Relaxed surfaces of MgV2O5 (Cmcm)

Miller indices refer to the conventional cell with roughly a = 3.7 Å, b = 10.2 Å, c = 11.2 Å. A slab's termination, or an adsorbate's site, needn't be the most stable one. Unless it was free, the lattice is the bulk crystal's, which may come from another functional.

A (023) slab with H added as an adsorbate (1 H, 12 Mg, 60 O and 24 V atoms, net moment 1 μB), relaxed in r2SCAN+U with the first 32 atoms held:
97
Lattice="7.3453 0 0 1.8513 18.6005 0 0 0 22.255" pbc="T T F"
O 1.854 13.906 5.943
O 5.525 13.906 5.943
O 3.683 17.987 6.086
O 7.356 17.987 6.085
O 3.688 5.645 6.202
O 7.36 5.644 6.202
O 1.843 3.196 6.424
O 5.516 3.196 6.425
V 1.849 4.928 6.401
V 5.521 4.928 6.402
V 1.961 17.609 6.647
V 5.634 17.608 6.647
O 3.687 8.571 6.661
O 7.36 8.57 6.66
O 1.846 11.243 6.689
O 5.52 11.243 6.688
Mg 1.842 1.396 6.966
Mg 5.514 1.395 6.966
Mg 3.683 10.485 7.081
Mg 7.356 10.484 7.08
V 1.852 12.936 7.187
V 5.524 12.936 7.187
V 3.681 7.103 7.422
V 7.354 7.102 7.421
O 3.667 0.724 7.463
O 7.34 0.725 7.462
O 1.845 6.51 7.744
O 5.518 6.51 7.744
O 3.688 12.766 7.709
O 7.361 12.768 7.708
O 1.836 16.522 7.858
O 5.508 16.521 7.857
O 1.849 13.896 8.902
O 5.525 13.881 8.913
O 7.372 10.146 9.044
O 3.658 10.156 9.033
O 1.841 1.574 9.128
O 5.513 1.571 9.127
V 3.678 0.931 9.397
V 7.351 0.931 9.397
O 3.681 7.298 9.467
O 7.351 7.299 9.47
V 3.683 13.572 9.507
V 7.364 13.564 9.513
O 1.834 4.526 9.605
O 5.504 4.519 9.59
Mg 5.515 6.547 9.855
Mg 1.845 6.557 9.871
Mg 1.848 16.075 9.888
Mg 5.523 16.075 9.888
V 3.665 9.065 10.243
O 1.855 18.099 10.16
O 5.529 18.099 10.159
V 7.363 9.057 10.256
O 3.686 15.332 10.287
O 7.358 15.325 10.29
V 1.833 3.09 10.358
V 5.505 3.088 10.354
O 3.67 2.446 10.628
O 7.343 2.447 10.628
O 3.658 12.466 10.697
O 7.386 12.456 10.704
O 5.509 8.769 10.835
O 1.845 8.721 10.859
O 1.85 6.1 11.902
O 5.537 6.098 11.877
O 3.649 9.877 12.045
O 1.848 16.103 12.015
O 5.522 16.109 12.013
O 7.377 9.808 12.099
O 1.845 3.29 12.297
O 5.516 3.293 12.291
V 3.687 15.507 12.332
V 7.357 15.506 12.334
V 5.499 9.608 12.581
V 1.847 9.687 12.601
Mg 3.682 12.106 12.639
Mg 7.345 12.107 12.654
Mg 3.671 2.611 12.782
Mg 7.339 2.611 12.783
O 5.515 11.351 12.986
V 1.723 5.007 13.106
V 5.399 5.015 13.093
O 1.839 11.383 13.093
O 3.688 14.031 13.076
O 7.342 14.032 13.082
O 3.674 0.817 13.341
O 7.344 0.815 13.338
V 1.844 17.681 13.357
V 5.518 17.683 13.358
O 3.679 16.964 13.56
O 7.351 16.963 13.562
O 3.682 4.644 13.666
O 7.347 4.636 13.668
O 5.367 8.442 13.911
O 1.915 8.732 13.867
H 4.87 8.653 14.71

A (023) slab with H added as an adsorbate (1 H, 12 Mg, 60 O and 24 V atoms, net moment 1 μB), relaxed in r2SCAN+U with the first 32 atoms held:
97
Lattice="7.3453 0 0 1.8513 18.6005 0 0 0 22.255" pbc="T T F"
O 1.854 13.906 5.943
O 5.525 13.906 5.943
O 3.683 17.987 6.086
O 7.356 17.987 6.085
O 3.688 5.645 6.202
O 7.36 5.644 6.202
O 1.843 3.196 6.424
O 5.516 3.196 6.425
V 1.849 4.928 6.401
V 5.521 4.928 6.402
V 1.961 17.609 6.647
V 5.634 17.608 6.647
O 3.687 8.571 6.661
O 7.36 8.57 6.66
O 1.846 11.243 6.689
O 5.52 11.243 6.688
Mg 1.842 1.396 6.966
Mg 5.514 1.395 6.966
Mg 3.683 10.485 7.081
Mg 7.356 10.484 7.08
V 1.852 12.936 7.187
V 5.524 12.936 7.187
V 3.681 7.103 7.422
V 7.354 7.102 7.421
O 3.667 0.724 7.463
O 7.34 0.725 7.462
O 1.845 6.51 7.744
O 5.518 6.51 7.744
O 3.688 12.766 7.709
O 7.361 12.768 7.708
O 1.836 16.522 7.858
O 5.508 16.521 7.857
O 1.851 13.883 8.909
O 5.523 13.877 8.914
O 3.713 10.167 9.03
O 7.32 10.166 9.03
O 1.841 1.575 9.133
O 5.513 1.563 9.123
V 3.676 0.927 9.398
V 7.353 0.931 9.398
O 3.68 7.305 9.476
O 7.353 7.306 9.473
V 3.685 13.568 9.517
V 7.361 13.568 9.516
O 5.502 4.517 9.585
O 1.846 4.543 9.696
Mg 1.843 6.532 9.878
Mg 5.518 6.522 9.885
Mg 1.848 16.085 9.889
Mg 5.521 16.082 9.889
V 3.695 9.069 10.228
V 7.339 9.069 10.228
O 1.861 18.097 10.161
O 5.525 18.094 10.161
O 3.685 15.327 10.286
O 7.358 15.326 10.286
V 1.836 3.074 10.4
V 5.504 3.081 10.351
O 3.677 2.429 10.626
O 7.337 2.44 10.622
O 3.674 12.474 10.725
O 7.371 12.472 10.723
O 1.844 8.798 10.823
O 5.517 8.739 10.858
O 5.534 6.061 11.92
O 1.829 6.256 11.951
O 3.681 9.885 12.034
O 7.354 9.885 12.035
O 1.847 16.108 12.014
O 5.521 16.106 12.016
O 1.842 3.216 12.308
O 5.504 3.265 12.273
V 3.684 15.522 12.336
V 7.358 15.517 12.337
H 1.838 7.113 12.406
V 1.845 9.728 12.534
V 5.517 9.703 12.566
Mg 3.688 12.159 12.679
Mg 7.349 12.154 12.677
Mg 3.679 2.59 12.797
Mg 7.332 2.609 12.803
V 5.465 4.963 13.135
O 1.846 11.389 13.096
O 5.518 11.392 13.07
O 3.677 14.057 13.108
O 7.352 14.051 13.106
V 1.804 4.915 13.277
O 3.687 0.8 13.371
O 7.321 0.806 13.351
V 1.839 17.681 13.372
V 5.519 17.675 13.379
O 3.675 16.967 13.562
O 7.35 16.954 13.572
O 7.298 4.542 13.718
O 3.718 4.561 13.737
O 1.846 8.648 13.704
O 5.515 8.736 13.811

A (023) slab with H added as an adsorbate (1 H, 12 Mg, 60 O and 24 V atoms, net moment 1 μB), relaxed in r2SCAN+U with the first 32 atoms held:
97
Lattice="7.3453 0 0 1.8513 18.6005 0 0 0 22.255" pbc="T T F"
O 1.854 13.906 5.943
O 5.525 13.906 5.943
O 3.683 17.987 6.086
O 7.356 17.987 6.085
O 3.688 5.645 6.202
O 7.36 5.644 6.202
O 1.843 3.196 6.424
O 5.516 3.196 6.425
V 1.849 4.928 6.401
V 5.521 4.928 6.402
V 1.961 17.609 6.647
V 5.634 17.608 6.647
O 3.687 8.571 6.661
O 7.36 8.57 6.66
O 1.846 11.243 6.689
O 5.52 11.243 6.688
Mg 1.842 1.396 6.966
Mg 5.514 1.395 6.966
Mg 3.683 10.485 7.081
Mg 7.356 10.484 7.08
V 1.852 12.936 7.187
V 5.524 12.936 7.187
V 3.681 7.103 7.422
V 7.354 7.102 7.421
O 3.667 0.724 7.463
O 7.34 0.725 7.462
O 1.845 6.51 7.744
O 5.518 6.51 7.744
O 3.688 12.766 7.709
O 7.361 12.768 7.708
O 1.836 16.522 7.858
O 5.508 16.521 7.857
O 1.852 13.885 8.92
O 5.522 13.904 8.918
O 3.672 10.185 9.033
O 7.359 10.179 9.032
O 1.847 1.565 9.14
O 5.51 1.557 9.136
V 3.678 0.921 9.407
V 7.353 0.928 9.401
O 3.687 7.286 9.437
O 7.347 7.287 9.437
V 3.685 13.544 9.524
V 7.358 13.54 9.522
O 1.85 4.519 9.614
O 5.505 4.532 9.607
Mg 5.524 16.032 9.839
Mg 1.844 6.628 9.851
Mg 5.517 6.613 9.855
Mg 1.843 16.059 9.856
V 3.675 9.065 10.229
V 7.359 9.065 10.232
O 1.864 18.094 10.176
O 5.515 18.092 10.208
O 3.673 15.336 10.31
O 7.368 15.325 10.306
V 1.837 3.095 10.374
V 5.512 3.101 10.354
O 3.676 2.427 10.649
O 7.344 2.439 10.633
O 7.342 12.486 10.745
O 1.845 8.659 10.777
O 5.517 8.689 10.796
O 3.704 12.499 10.755
O 1.84 6.021 11.847
O 5.533 6.094 11.886
O 3.719 9.846 12.009
O 7.309 9.85 12.015
O 1.839 16.12 12.041
O 5.532 16.063 11.994
O 1.837 3.272 12.336
O 5.521 3.354 12.283
V 7.375 15.439 12.317
V 3.664 15.499 12.301
V 1.844 9.482 12.638
V 5.511 9.651 12.557
Mg 3.627 11.989 12.717
Mg 7.407 11.963 12.709
Mg 7.331 2.694 12.796
Mg 3.695 2.76 12.773
V 1.818 5.063 13.14
V 5.509 5.075 13.136
O 1.849 11.322 13.125
O 5.511 11.343 13.114
O 7.377 13.999 13.08
O 3.659 14.065 13.074
V 5.526 17.609 13.171
O 4.135 0.899 13.335
O 7.064 0.856 13.33
V 1.787 17.714 13.304
H 5.107 0.9 13.489
O 7.311 16.972 13.543
O 3.703 17.143 13.451
O 3.685 4.644 13.68
O 7.349 4.637 13.695
O 1.842 8.348 13.775
O 5.507 8.621 13.761

A (023) slab with H added as an adsorbate (1 H, 12 Mg, 60 O and 24 V atoms, net moment 1 μB), relaxed in r2SCAN+U with the first 32 atoms held:
97
Lattice="7.3453 0 0 1.8513 18.6005 0 0 0 22.255" pbc="T T F"
O 1.854 13.906 5.943
O 5.525 13.906 5.943
O 3.683 17.987 6.086
O 7.356 17.987 6.085
O 3.688 5.645 6.202
O 7.36 5.644 6.202
O 1.843 3.196 6.424
O 5.516 3.196 6.425
V 1.849 4.928 6.401
V 5.521 4.928 6.402
V 1.961 17.609 6.647
V 5.634 17.608 6.647
O 3.687 8.571 6.661
O 7.36 8.57 6.66
O 1.846 11.243 6.689
O 5.52 11.243 6.688
Mg 1.842 1.396 6.966
Mg 5.514 1.395 6.966
Mg 3.683 10.485 7.081
Mg 7.356 10.484 7.08
V 1.852 12.936 7.187
V 5.524 12.936 7.187
V 3.681 7.103 7.422
V 7.354 7.102 7.421
O 3.667 0.724 7.463
O 7.34 0.725 7.462
O 1.845 6.51 7.744
O 5.518 6.51 7.744
O 3.688 12.766 7.709
O 7.361 12.768 7.708
O 1.836 16.522 7.858
O 5.508 16.521 7.857
O 1.846 13.874 8.912
O 5.518 13.871 8.912
O 3.668 10.157 9.034
O 7.36 10.153 9.033
O 1.856 1.582 9.14
O 5.518 1.581 9.131
V 3.69 0.927 9.403
V 7.359 0.943 9.395
O 3.68 7.298 9.463
O 7.355 7.293 9.464
V 3.682 13.556 9.52
V 7.354 13.557 9.519
O 1.875 4.517 9.622
O 5.489 4.532 9.601
Mg 1.848 6.554 9.861
Mg 5.517 6.561 9.857
Mg 1.833 16.063 9.878
Mg 5.506 16.058 9.902
V 3.675 9.061 10.237
V 7.352 9.059 10.237
O 1.865 18.111 10.151
O 5.536 18.101 10.177
O 3.669 15.318 10.272
O 7.342 15.319 10.269
V 1.856 3.085 10.382
V 5.515 3.1 10.36
O 7.356 2.463 10.632
O 3.689 2.422 10.676
O 3.685 12.46 10.726
O 7.356 12.46 10.725
O 1.841 8.731 10.842
O 5.513 8.75 10.832
O 1.872 6.098 11.889
O 5.559 6.152 11.889
O 3.675 9.844 12.048
O 7.349 9.845 12.046
O 5.492 16.039 12.012
O 1.823 16.108 11.958
O 1.866 3.286 12.335
O 5.551 3.385 12.279
V 3.649 15.508 12.332
V 7.342 15.502 12.335
V 1.839 9.674 12.572
V 5.513 9.683 12.566
Mg 3.67 12.141 12.683
Mg 7.352 12.139 12.68
Mg 3.724 2.731 12.814
Mg 7.346 2.666 12.793
V 1.758 5.038 13.12
V 5.446 5.086 13.114
O 1.839 11.361 13.076
O 5.511 11.371 13.069
O 3.624 14.045 13.109
O 7.36 14.038 13.111
V 1.797 17.699 13.289
V 5.472 17.678 13.336
O 7.185 0.873 13.351
O 3.579 16.981 13.534
O 7.388 16.961 13.535
O 4.195 1.034 13.584
O 3.706 4.688 13.668
O 7.376 4.678 13.683
H 5.151 0.993 13.761
O 1.836 8.695 13.81
O 5.511 8.705 13.806

A (023) slab with H added as an adsorbate (1 H, 12 Mg, 60 O and 24 V atoms, net moment 1 μB), relaxed in r2SCAN+U with the first 32 atoms held:
97
Lattice="7.3453 0 0 1.8513 18.6005 0 0 0 22.255" pbc="T T F"
O 1.854 13.906 5.943
O 5.525 13.906 5.943
O 3.683 17.987 6.086
O 7.356 17.987 6.085
O 3.688 5.645 6.202
O 7.36 5.644 6.202
O 1.843 3.196 6.424
O 5.516 3.196 6.425
V 1.849 4.928 6.401
V 5.521 4.928 6.402
V 1.961 17.609 6.647
V 5.634 17.608 6.647
O 3.687 8.571 6.661
O 7.36 8.57 6.66
O 1.846 11.243 6.689
O 5.52 11.243 6.688
Mg 1.842 1.396 6.966
Mg 5.514 1.395 6.966
Mg 3.683 10.485 7.081
Mg 7.356 10.484 7.08
V 1.852 12.936 7.187
V 5.524 12.936 7.187
V 3.681 7.103 7.422
V 7.354 7.102 7.421
O 3.667 0.724 7.463
O 7.34 0.725 7.462
O 1.845 6.51 7.744
O 5.518 6.51 7.744
O 3.688 12.766 7.709
O 7.361 12.768 7.708
O 1.836 16.522 7.858
O 5.508 16.521 7.857
O 1.85 13.908 8.891
O 5.523 13.866 8.924
O 3.656 10.147 9.043
O 7.373 10.145 9.043
O 1.842 1.573 9.13
O 5.513 1.579 9.127
V 3.68 0.935 9.399
V 7.35 0.938 9.397
O 3.678 7.3 9.463
O 7.352 7.301 9.464
V 3.674 13.574 9.511
V 7.371 13.574 9.511
O 1.833 4.516 9.588
O 5.503 4.528 9.594
Mg 1.844 6.535 9.861
Mg 5.515 6.562 9.866
Mg 1.848 16.087 9.886
Mg 5.522 16.083 9.892
V 3.688 9.056 10.249
O 1.849 18.106 10.158
O 5.528 18.102 10.162
V 7.337 9.056 10.252
O 3.686 15.333 10.285
O 7.359 15.332 10.285
V 1.835 3.088 10.36
V 5.506 3.097 10.358
O 3.673 2.449 10.628
O 7.343 2.451 10.628
O 3.604 12.476 10.711
O 7.439 12.475 10.711
O 5.512 8.745 10.823
O 1.841 8.64 10.863
O 1.858 6.074 11.884
O 5.525 6.088 11.881
O 1.85 16.121 12.007
O 5.523 16.101 12.018
O 3.581 9.922 12.059
O 7.448 9.924 12.062
O 1.844 3.287 12.296
O 5.516 3.304 12.294
V 3.68 15.518 12.333
V 7.366 15.517 12.333
V 1.842 9.54 12.524
Mg 3.775 12.128 12.649
Mg 7.255 12.127 12.648
V 5.515 9.589 12.659
Mg 3.674 2.627 12.792
Mg 7.338 2.627 12.788
V 1.733 5.005 13.111
V 5.406 5.027 13.112
O 5.515 11.418 13.083
O 3.646 14.047 13.089
O 7.383 14.046 13.088
O 3.675 0.823 13.332
O 7.34 0.828 13.34
O 1.843 11.415 13.323
V 1.845 17.698 13.355
V 5.519 17.692 13.353
O 3.679 16.976 13.555
O 7.353 16.973 13.557
O 3.678 4.632 13.67
O 7.354 4.635 13.673
O 1.841 8.527 13.723
O 5.508 8.548 13.868
H 1.841 11.4 14.288

A (023) slab with H added as an adsorbate (1 H, 12 Mg, 60 O and 24 V atoms, net moment 1 μB), relaxed in r2SCAN+U with the first 32 atoms held:
97
Lattice="7.3453 0 0 1.8513 18.6005 0 0 0 22.255" pbc="T T F"
O 1.854 13.906 5.943
O 5.525 13.906 5.943
O 3.683 17.987 6.086
O 7.356 17.987 6.085
O 3.688 5.645 6.202
O 7.36 5.644 6.202
O 1.843 3.196 6.424
O 5.516 3.196 6.425
V 1.849 4.928 6.401
V 5.521 4.928 6.402
V 1.961 17.609 6.647
V 5.634 17.608 6.647
O 3.687 8.571 6.661
O 7.36 8.57 6.66
O 1.846 11.243 6.689
O 5.52 11.243 6.688
Mg 1.842 1.396 6.966
Mg 5.514 1.395 6.966
Mg 3.683 10.485 7.081
Mg 7.356 10.484 7.08
V 1.852 12.936 7.187
V 5.524 12.936 7.187
V 3.681 7.103 7.422
V 7.354 7.102 7.421
O 3.667 0.724 7.463
O 7.34 0.725 7.462
O 1.845 6.51 7.744
O 5.518 6.51 7.744
O 3.688 12.766 7.709
O 7.361 12.768 7.708
O 1.836 16.522 7.858
O 5.508 16.521 7.857
O 1.851 13.908 8.892
O 5.524 13.874 8.918
O 3.65 10.152 9.041
O 7.374 10.152 9.041
O 1.841 1.576 9.126
O 5.512 1.567 9.129
V 3.675 0.932 9.399
V 7.353 0.935 9.398
O 3.695 7.301 9.464
O 7.337 7.303 9.464
V 3.677 13.578 9.503
V 7.37 13.579 9.503
O 1.834 4.529 9.597
O 5.504 4.518 9.592
Mg 5.517 6.541 9.864
Mg 1.844 6.575 9.872
Mg 1.849 16.09 9.889
Mg 5.521 16.084 9.888
O 1.861 18.104 10.166
O 5.523 18.1 10.167
V 3.667 9.063 10.252
V 7.362 9.064 10.254
O 3.686 15.333 10.284
O 7.357 15.334 10.283
V 1.833 3.097 10.357
V 5.504 3.087 10.355
O 3.669 2.446 10.625
O 7.343 2.449 10.623
O 3.62 12.475 10.7
O 7.428 12.476 10.7
O 1.842 8.648 10.837
O 5.514 8.767 10.856
O 1.855 6.061 11.884
O 5.528 6.095 11.895
O 3.667 9.93 12.049
O 7.357 9.935 12.05
O 1.848 16.096 12.009
O 5.521 16.087 12.018
O 1.842 3.286 12.296
O 5.514 3.286 12.289
V 3.683 15.497 12.33
V 7.359 15.497 12.33
V 1.838 9.457 12.642
V 5.511 9.713 12.557
Mg 3.703 12.1 12.624
Mg 7.321 12.1 12.623
Mg 3.667 2.614 12.786
Mg 7.341 2.617 12.786
V 1.733 5.006 13.117
V 5.404 5.004 13.105
O 5.512 11.411 13.084
O 3.665 14.02 13.081
O 7.363 14.019 13.081
O 3.672 0.809 13.331
O 7.342 0.813 13.326
O 1.84 11.437 13.333
V 1.842 17.683 13.345
V 5.516 17.679 13.348
O 3.675 16.957 13.549
O 7.351 16.956 13.55
O 3.684 4.623 13.674
O 7.346 4.622 13.67
O 1.835 8.42 13.839
O 5.511 8.733 13.793
H 1.84 11.499 14.295

A (023) slab (12 Mg, 60 O and 24 V atoms), relaxed in r2SCAN+U with the first 32 atoms held:
96
Lattice="7.3453 0 0 1.8513 18.6005 0 0 0 22.255" pbc="T T F"
O 1.854 13.906 5.943
O 5.525 13.906 5.943
O 3.683 17.987 6.086
O 7.356 17.987 6.085
O 3.688 5.645 6.202
O 7.36 5.644 6.202
O 1.843 3.196 6.424
O 5.516 3.196 6.425
V 1.849 4.928 6.401
V 5.521 4.928 6.402
V 1.961 17.609 6.647
V 5.634 17.608 6.647
O 3.687 8.571 6.661
O 7.36 8.57 6.66
O 1.846 11.243 6.689
O 5.52 11.243 6.688
Mg 1.842 1.396 6.966
Mg 5.514 1.395 6.966
Mg 3.683 10.485 7.081
Mg 7.356 10.484 7.08
V 1.852 12.936 7.187
V 5.524 12.936 7.187
V 3.681 7.103 7.422
V 7.354 7.102 7.421
O 3.667 0.724 7.463
O 7.34 0.725 7.462
O 1.845 6.51 7.744
O 5.518 6.51 7.744
O 3.688 12.766 7.709
O 7.361 12.768 7.708
O 1.836 16.522 7.858
O 5.508 16.521 7.857
O 1.851 13.881 8.912
O 5.524 13.881 8.912
O 3.68 10.153 9.035
O 7.349 10.153 9.035
O 1.84 1.572 9.128
O 5.512 1.572 9.129
V 3.677 0.93 9.398
V 7.35 0.931 9.397
O 3.68 7.295 9.467
O 7.352 7.295 9.467
V 3.687 13.563 9.517
V 7.361 13.563 9.517
O 1.833 4.523 9.598
O 5.503 4.521 9.597
Mg 1.843 6.545 9.868
Mg 5.517 6.545 9.87
Mg 1.85 16.075 9.887
Mg 5.522 16.075 9.887
V 3.678 9.058 10.239
V 7.35 9.058 10.238
O 1.855 18.098 10.157
O 5.525 18.097 10.156
O 3.687 15.326 10.288
O 7.359 15.326 10.288
V 1.832 3.089 10.357
V 5.504 3.088 10.357
O 3.668 2.445 10.627
O 7.342 2.448 10.625
O 3.682 12.465 10.718
O 7.361 12.465 10.718
O 1.841 8.742 10.843
O 5.514 8.741 10.844
O 1.849 6.101 11.896
O 5.526 6.101 11.896
O 3.676 9.856 12.047
O 7.351 9.858 12.047
O 1.851 16.113 12.012
O 5.524 16.111 12.014
O 1.842 3.294 12.292
O 5.514 3.293 12.292
V 3.687 15.52 12.334
V 7.361 15.519 12.334
V 1.842 9.685 12.569
V 5.514 9.689 12.568
Mg 3.675 12.136 12.673
Mg 7.354 12.135 12.673
Mg 3.667 2.619 12.785
Mg 7.339 2.623 12.789
V 1.723 5.012 13.106
V 5.395 5.011 13.105
O 1.843 11.377 13.075
O 5.515 11.383 13.063
O 7.359 14.05 13.092
O 3.68 14.051 13.092
O 3.675 0.823 13.333
O 7.346 0.824 13.331
V 1.847 17.692 13.357
V 5.52 17.691 13.358
O 3.68 16.976 13.557
O 7.353 16.975 13.557
O 3.675 4.636 13.664
O 7.346 4.632 13.664
O 1.839 8.709 13.808
O 5.513 8.722 13.814
